Relaxed surfaces of RhNi2InO6 (R3)

Miller indices refer to the conventional cell with roughly a = 5.2 Å, c = 13.8 Å. A slab's termination, or an adsorbate's site, needn't be the most stable one. Unless it was free, the lattice is the bulk crystal's, which may come from another functional.

A (0001) slab (2 In, 4 Ni, 12 O and 2 Rh atoms, net moment 5.8 μB), relaxed in RPBE with the first 10 atoms held:
20
Lattice="5.2276 0 0 -2.6138 4.5272 0 0 0 23.1963" pbc="T T F"
Ni 0 0 6.483
O -0.892 1.582 6.806
O 1.69 2.964 6.806
O -0.798 4.509 6.806
Rh 0 3.018 7.834
In 2.614 1.509 8.216
O 0.646 1.659 9.229
O -1.5 3.138 9.229
O 0.854 4.258 9.229
Ni 0 0 10.155
Ni 0 3.018 10.544
O 1.668 0.02 11.439
O 4.376 1.435 11.439
O 1.797 3.073 11.439
Rh 2.614 1.509 12.489
In 0 0 12.985
O 3.308 0.146 13.832
O 1.086 1.589 13.832
O 3.447 2.792 13.832
Ni 0 3.018 14.145

A (0001) slab (2 In, 4 Ni, 12 O and 2 Rh atoms, net moment 5.6 μB), relaxed in RPBE with the first 10 atoms held:
20
Lattice="5.2276 0 0 -2.6138 4.5272 0 0 0 23.1963" pbc="T T F"
Ni 0 3.018 6.554
O 3.296 0.147 6.869
O 1.093 1.599 6.869
O 3.452 2.781 6.869
In 0 0 7.689
Rh 2.614 1.509 8.22
O 1.636 0.015 9.256
O 4.396 1.41 9.256
O 1.809 3.103 9.256
Ni 0 3.018 10.155
Ni 0 0 10.56
O 0.715 1.662 11.454
O -1.532 3.077 11.454
O 0.817 4.315 11.454
In 2.614 1.509 12.536
Rh 0 3.018 12.831
O -0.87 1.587 13.891
O 1.675 2.98 13.891
O -0.804 4.488 13.891
Ni 0 0 14.223

A (0001) slab with O added as an adsorbate (6 In, 12 Ni, 37 O and 6 Rh atoms, net moment 14.8 μB), relaxed in RPBE with the first 30 atoms held:
61
Lattice="0 9.0544 0 -7.8414 4.5272 0 0 0 23.1963" pbc="T T F"
Ni -5.228 3.018 6.554
Ni 0 3.018 6.554
Ni -2.614 7.545 6.554
O -1.776 2.781 6.869
O -4.545 4.674 6.869
O -6.748 6.126 6.869
O -1.521 6.126 6.869
O -4.39 7.308 6.869
O -7.159 9.202 6.869
O -1.931 9.202 6.869
O -4.134 10.653 6.869
O -7.003 11.836 6.869
In 0 0 7.689
In -2.614 4.527 7.689
In -5.228 9.054 7.689
Rh -2.614 1.509 8.22
Rh -5.228 6.036 8.22
Rh 0 6.036 8.22
O -0.831 1.41 9.256
O -3.419 3.103 9.256
O -6.205 4.542 9.256
O -0.978 4.542 9.256
O -3.445 5.937 9.256
O -6.033 7.63 9.256
O -0.805 7.63 9.256
O -3.591 9.069 9.256
O -6.059 10.464 9.256
Ni -5.228 3.018 10.155
Ni 0 3.018 10.155
Ni -2.614 7.545 10.155
Ni 0 0 10.561
Ni -2.614 4.527 10.562
Ni -5.227 9.055 10.559
O -1.529 3.073 11.449
O -7.115 6.195 11.437
O -1.898 6.194 11.449
O -1.808 8.85 11.437
O -6.761 12.117 11.437
O -4.415 4.314 11.45
O -4.137 7.609 11.459
O -7.025 8.832 11.458
O -4.521 10.722 11.459
In -2.626 1.518 12.534
In -5.215 6.043 12.532
In -0.003 6.022 12.533
Rh -7.828 7.518 12.838
Rh -2.596 7.573 12.838
Rh -5.26 12.074 12.838
O -0.843 1.531 13.801
O -6.094 4.491 13.8
O -0.905 7.561 13.8
O -3.574 2.988 13.891
O -0.803 4.467 13.89
O -3.467 6.128 13.889
O -6.158 7.501 13.892
O -3.419 9.026 13.892
O -6.108 10.635 13.891
Ni -2.615 4.528 14.227
Ni -5.228 9.054 14.244
Ni 0.001 0.001 14.573
O -7.836 4.53 16.212

A (0001) slab with O added as an adsorbate (6 In, 12 Ni, 37 O and 6 Rh atoms, net moment 15.2 μB), relaxed in RPBE with the first 30 atoms held:
61
Lattice="0 9.0544 0 -7.8414 4.5272 0 0 0 23.1963" pbc="T T F"
Ni -5.228 3.018 6.554
Ni 0 3.018 6.554
Ni -2.614 7.545 6.554
O -1.776 2.781 6.869
O -4.545 4.674 6.869
O -6.748 6.126 6.869
O -1.521 6.126 6.869
O -4.39 7.308 6.869
O -7.159 9.202 6.869
O -1.931 9.202 6.869
O -4.134 10.653 6.869
O -7.003 11.836 6.869
In 0 0 7.689
In -2.614 4.527 7.689
In -5.228 9.054 7.689
Rh -2.614 1.509 8.22
Rh -5.228 6.036 8.22
Rh 0 6.036 8.22
O -0.831 1.41 9.256
O -3.419 3.103 9.256
O -6.205 4.542 9.256
O -0.978 4.542 9.256
O -3.445 5.937 9.256
O -6.033 7.63 9.256
O -0.805 7.63 9.256
O -3.591 9.069 9.256
O -6.059 10.464 9.256
Ni -5.228 3.018 10.155
Ni 0 3.018 10.155
Ni -2.614 7.545 10.155
Ni -5.226 9.048 10.543
Ni -7.834 4.536 10.562
Ni -2.618 4.531 10.554
O -7.013 8.82 11.432
O -4.543 10.72 11.43
O -1.537 3.092 11.476
O -4.399 4.335 11.453
O -7.148 6.182 11.504
O -1.905 6.187 11.454
O -4.131 7.625 11.461
O -1.76 8.853 11.486
O -6.762 12.161 11.477
In -2.641 10.562 12.444
In -5.235 6.073 12.533
In -7.828 10.549 12.456
Rh -5.191 3.036 12.827
Rh -2.602 7.549 12.85
Rh -7.835 7.591 12.876
O -3.507 2.973 13.853
O -0.803 4.554 13.881
O -3.489 6.131 13.895
O -0.979 7.415 13.941
O -6.153 7.552 13.92
O -3.394 9.057 13.871
O -6.127 10.681 13.897
O -5.86 4.517 13.95
O -0.989 1.822 14.109
Ni -2.614 4.548 14.217
Ni -5.208 9.1 14.217
Ni -7.513 13.049 14.404
O -0.363 1.012 15.015

A (0001) slab (6 In, 12 Ni, 36 O and 6 Rh atoms, net moment 16.8 μB), relaxed in RPBE with the first 30 atoms held:
60
Lattice="0 9.0544 0 -7.8414 4.5272 0 0 0 23.1963" pbc="T T F"
Ni -5.228 3.018 6.554
Ni 0 3.018 6.554
Ni -2.614 7.545 6.554
O -1.776 2.781 6.869
O -4.545 4.674 6.869
O -6.748 6.126 6.869
O -1.521 6.126 6.869
O -4.39 7.308 6.869
O -7.159 9.202 6.869
O -1.931 9.202 6.869
O -4.134 10.653 6.869
O -7.003 11.836 6.869
In 0 0 7.689
In -2.614 4.527 7.689
In -5.228 9.054 7.689
Rh -2.614 1.509 8.22
Rh -5.228 6.036 8.22
Rh 0 6.036 8.22
O -0.831 1.41 9.256
O -3.419 3.103 9.256
O -6.205 4.542 9.256
O -0.978 4.542 9.256
O -3.445 5.937 9.256
O -6.033 7.63 9.256
O -0.805 7.63 9.256
O -3.591 9.069 9.256
O -6.059 10.464 9.256
Ni -5.228 3.018 10.155
Ni 0 3.018 10.155
Ni -2.614 7.545 10.155
Ni 0 0 10.559
Ni -2.614 4.527 10.559
Ni -5.227 9.054 10.559
O -1.531 3.077 11.454
O -4.411 4.315 11.454
O -7.127 6.189 11.454
O -1.899 6.19 11.454
O -4.146 7.605 11.454
O -7.024 8.842 11.454
O -1.796 8.843 11.454
O -4.513 10.716 11.454
O -6.76 12.132 11.454
In -2.614 1.509 12.536
In -5.228 6.037 12.535
In 0 6.036 12.535
Rh -5.228 3.018 12.831
Rh 0 3.018 12.831
Rh -2.613 7.546 12.83
O -0.871 1.587 13.891
O -3.553 2.98 13.891
O -6.032 4.488 13.891
O -0.804 4.488 13.89
O -3.484 6.114 13.89
O -6.167 7.507 13.891
O -0.939 7.507 13.891
O -3.418 9.015 13.891
O -6.098 10.641 13.891
Ni 0 0 14.223
Ni -2.614 4.527 14.223
Ni -5.227 9.054 14.223

A (0001) slab with O2H added as an adsorbate (1 H, 6 In, 12 Ni, 38 O and 6 Rh atoms, net moment 18.3 μB), relaxed in RPBE with the first 30 atoms held:
63
Lattice="0 9.0544 0 -7.8414 4.5272 0 0 0 23.1963" pbc="T T F"
Ni 0 0 6.483
Ni -2.614 4.527 6.483
Ni -5.228 9.054 6.483
O -0.892 1.582 6.806
O -3.538 2.964 6.806
O -6.026 4.509 6.806
O -0.798 4.509 6.806
O -3.505 6.109 6.806
O -6.152 7.491 6.806
O -0.924 7.491 6.806
O -3.412 9.036 6.806
O -6.119 10.636 6.806
Rh -5.228 3.018 7.834
Rh 0 3.018 7.834
Rh -2.614 7.545 7.834
In -2.614 1.509 8.216
In -5.228 6.036 8.216
In 0 6.036 8.216
O -1.5 3.138 9.229
O -4.374 4.258 9.229
O -7.195 6.186 9.229
O -1.968 6.186 9.229
O -4.114 7.665 9.229
O -6.987 8.785 9.229
O -1.76 8.785 9.229
O -4.581 10.713 9.229
O -6.728 12.193 9.229
Ni 0 0 10.155
Ni -2.614 4.527 10.155
Ni -5.228 9.054 10.155
Ni -5.226 3.018 10.546
Ni -0.001 3.019 10.545
Ni -2.615 7.544 10.542
O -0.855 1.427 11.433
O -3.425 3.076 11.444
O -6.177 4.551 11.437
O -0.949 4.555 11.436
O -3.467 5.96 11.437
O -6.041 7.598 11.436
O -0.814 7.601 11.429
O -3.571 9.07 11.421
O -6.074 10.486 11.439
Rh -5.227 6.032 12.482
Rh -7.84 10.578 12.477
Rh -2.627 10.554 12.478
In -0.005 0.01 12.988
In -2.613 4.535 13.002
In -5.213 9.046 12.984
O -1.787 2.769 13.821
O -4.546 4.67 13.825
O -6.758 6.126 13.835
O -1.506 6.1 13.819
O -1.95 9.129 13.762
O -7.142 9.208 13.813
O -4.141 10.647 13.83
O -7.008 11.853 13.823
O -4.409 7.322 13.855
Ni -0.013 3.035 14.127
Ni -5.23 12.067 14.147
Ni -2.567 7.538 14.443
H -4.751 6.825 15.466
O -3.005 6.822 16.113
O -4.359 6.766 16.4

A (0001) slab (6 In, 12 Ni, 36 O and 6 Rh atoms, net moment 17.4 μB), relaxed in RPBE with the first 30 atoms held:
60
Lattice="0 9.0544 0 -7.8414 4.5272 0 0 0 23.1963" pbc="T T F"
Ni 0 0 6.483
Ni -2.614 4.527 6.483
Ni -5.228 9.054 6.483
O -0.892 1.582 6.806
O -3.538 2.964 6.806
O -6.026 4.509 6.806
O -0.798 4.509 6.806
O -3.505 6.109 6.806
O -6.152 7.491 6.806
O -0.924 7.491 6.806
O -3.412 9.036 6.806
O -6.119 10.636 6.806
Rh -5.228 3.018 7.834
Rh 0 3.018 7.834
Rh -2.614 7.545 7.834
In -2.614 1.509 8.216
In -5.228 6.036 8.216
In 0 6.036 8.216
O -1.5 3.138 9.229
O -4.374 4.258 9.229
O -7.195 6.186 9.229
O -1.968 6.186 9.229
O -4.114 7.665 9.229
O -6.987 8.785 9.229
O -1.76 8.785 9.229
O -4.581 10.713 9.229
O -6.728 12.193 9.229
Ni 0 0 10.155
Ni -2.614 4.527 10.155
Ni -5.228 9.054 10.155
Ni -5.228 3.018 10.543
Ni 0 3.018 10.543
Ni -2.614 7.545 10.543
O -0.852 1.434 11.437
O -3.43 3.074 11.437
O -6.174 4.548 11.437
O -0.946 4.547 11.437
O -3.466 5.962 11.437
O -6.044 7.6 11.437
O -0.816 7.6 11.437
O -3.56 9.075 11.437
O -6.079 10.489 11.437
Rh -2.614 1.51 12.486
Rh -5.228 6.036 12.487
Rh 0.001 6.036 12.486
In -0.001 0 12.985
In -2.614 4.527 12.985
In -5.226 9.054 12.985
O -1.78 2.791 13.83
O -4.535 4.674 13.83
O -6.755 6.117 13.83
O -1.526 6.117 13.83
O -4.394 7.317 13.831
O -7.147 9.201 13.83
O -1.922 9.201 13.83
O -4.141 10.645 13.83
O -7.008 11.846 13.83
Ni -5.228 3.019 14.144
Ni -7.84 7.546 14.143
Ni -2.614 7.545 14.142
